Relaxed structures from a DFT study of one K atom on free-standing monolayer h-BN with a divacancy

They can include metastable forms and reference structures, such as a clean host or a free molecule. Learned potentials proposed many of the starting structures, and made any amorphous part.

A slab (B35KN35, net moment 1 μB), relaxed in r2SCAN+rVV10:
71
Lattice="14.9964 0 0 -7.4982 12.9873 0 0 0 14" pbc="T T F"
B 4.376 0.336 5.823
B 6.872 0.356 5.84
B 10.625 6.856 5.841
N -4.357 8.298 5.813
N -1.849 8.278 5.818
N 0.649 8.283 5.849
B -3.094 8.995 5.8
B -0.598 9.003 5.824
B 9.395 9.028 5.824
N -3.078 10.434 5.786
N -0.596 10.448 5.817
N -5.576 10.471 5.822
B -4.31 11.146 5.799
B -1.839 11.168 5.799
B 0.648 11.18 5.85
N -4.359 12.58 5.822
N -1.868 12.611 5.811
B 1.815 0.153 5.886
B 9.362 0.37 5.918
N 1.803 1.641 5.943
N 4.348 1.772 5.856
N 6.851 1.801 5.857
N 9.343 1.815 5.927
B 3.066 2.437 5.893
B 5.598 2.515 5.857
B 8.099 2.533 5.884
N 0.613 3.914 5.934
N 3.097 3.906 5.899
N 5.604 3.961 5.872
N 8.101 3.98 5.879
N 10.597 3.987 5.927
B 1.856 4.646 5.9
B -0.63 4.659 5.93
B 4.349 4.667 5.882
B 6.854 4.7 5.871
B 9.353 4.705 5.885
B 11.858 4.693 5.921
N -3.125 6.135 5.865
N -0.614 6.111 5.878
N 1.882 6.106 5.883
N 4.378 6.13 5.886
N 6.869 6.152 5.872
N 9.363 6.152 5.858
B -1.86 6.834 5.851
B 0.637 6.833 5.867
B 3.131 6.85 5.881
B 5.63 6.886 5.883
B 8.119 6.88 5.858
N 3.151 8.303 5.882
N 8.136 8.334 5.857
N 5.663 8.351 5.899
B 1.898 9.017 5.866
B 4.402 9.055 5.899
B 6.92 9.112 5.893
N 1.899 10.462 5.877
N 4.414 10.498 5.931
N 6.978 10.604 5.942
B 3.148 11.202 5.927
B 8.272 11.337 5.885
N 0.622 12.624 5.862
B 0.56 2.432 6.008
B 10.591 2.543 5.968
N -1.896 3.976 5.978
B 5.671 11.284 6.002
N 3.106 12.64 5.973
B 11.859 0.39 6.075
N 11.822 1.832 6.061
B 13.09 2.521 6.081
N -0.692 1.836 6.224
N 5.562 12.667 6.209
K 14.648 0.19 8.215
